Relaxed point defects in InLi3V2O8 (P1)

Each is one defect in a periodic cell, named by the atoms that it adds and removes. Nearby atoms may have rearranged, and its site needn't be the most stable one. Unless it was free, the lattice is the bulk crystal's, which may come from another functional.

One O vacancy (In6Li18O47V12), relaxed in r2SCAN:
83
Lattice="5.0304 -4.7464 -7.5012 -6.1386 -8.5065 -0.005 -18.5757 -13.2427 -7.5296" pbc="T T T"
O -17.828 -23.658 -14.353
Li -18.184 -22.022 -13.282
In -15.688 -18.097 -12.87
O -14.108 -19.427 -12.532
O -15.103 -16.346 -12.076
O -16.806 -21.912 -11.857
Li -9.251 -14.815 -11.892
O -17.084 -19.065 -11.651
In -10.684 -18.2 -11.452
V -13.171 -19.391 -11.077
V -17.021 -20.671 -10.79
Li -20.03 -21.958 -10.6
Li -5.101 -13.618 -10.546
O -6.701 -12.37 -10.496
Li -14.711 -16.442 -10.217
O -18.528 -20.73 -10.078
O -8.739 -14.951 -10.053
O -13.783 -18.349 -9.901
O -3.65 -12.506 -9.943
O -19.098 -17.342 -9.646
O -10.31 -17.246 -9.62
O -9.594 -12.063 -9.623
O -13.884 -14.99 -9.373
O -16.25 -17.219 -9.328
O -5.205 -15.078 -9.288
Li -8.042 -13.332 -9.342
O -1.332 -8.728 -9.295
V -17.739 -16.324 -9.118
V -8.942 -16.295 -9.08
Li -11.796 -17.734 -8.497
In -15.519 -18.894 -8.393
In -0.588 -10.407 -8.404
Li -3.83 -11.869 -8.137
Li -12.578 -11.85 -8.149
O -20.432 -19.573 -7.875
O -5.533 -11.039 -7.91
V -13.433 -15.106 -7.746
V 1.429 -6.632 -7.67
O -12.215 -16.235 -7.501
O -17.891 -15.847 -7.531
O -9.125 -15.824 -7.487
O -16.211 -13.021 -7.546
O -7.415 -12.998 -7.501
O 2.613 -7.811 -7.441
O -4.006 -13.55 -7.187
O -12.832 -13.517 -7.178
O -2.328 -10.771 -7.229
O -11.11 -10.749 -7.25
Li -16.406 -14.83 -6.957
V -15.485 -11.657 -6.881
V -6.733 -11.597 -6.902
O -7.984 -10.358 -6.891
O -14.742 -15.626 -6.79
Li -7.772 -14.788 -6.597
O 0.143 -7.041 -6.643
Li -19.377 -16.287 -6.369
Li -4.543 -7.667 -6.314
Li -8.359 -8.778 -5.772
V -11.369 -10.216 -5.594
V -2.607 -10.162 -5.609
O -12.834 -9.424 -5.487
O -4.083 -9.391 -5.533
O -6.067 -11.813 -5.266
In -12.444 -13.334 -5.201
O -14.82 -11.989 -5.249
O -10.13 -9.266 -5.008
O -1.389 -9.187 -5.029
O -4.796 -6.279 -4.832
O -11.473 -11.667 -4.575
O -2.082 -5.715 -4.62
Li -5.551 -9.985 -4.44
O -6.997 -8.651 -4.378
O -13.776 -14.378 -4.027
In -0.365 -4.871 -3.996
V -3.494 -6.209 -3.683
V -7.264 -7.468 -3.247
O -3.17 -7.699 -3.057
Li -10.958 -11.795 -2.721
O -5.122 -10.247 -2.562
O -3.863 -5.125 -2.383
O -5.942 -7.312 -2.117
Li -4.442 -8.565 -1.896
Li -2.179 -4.563 -1.105
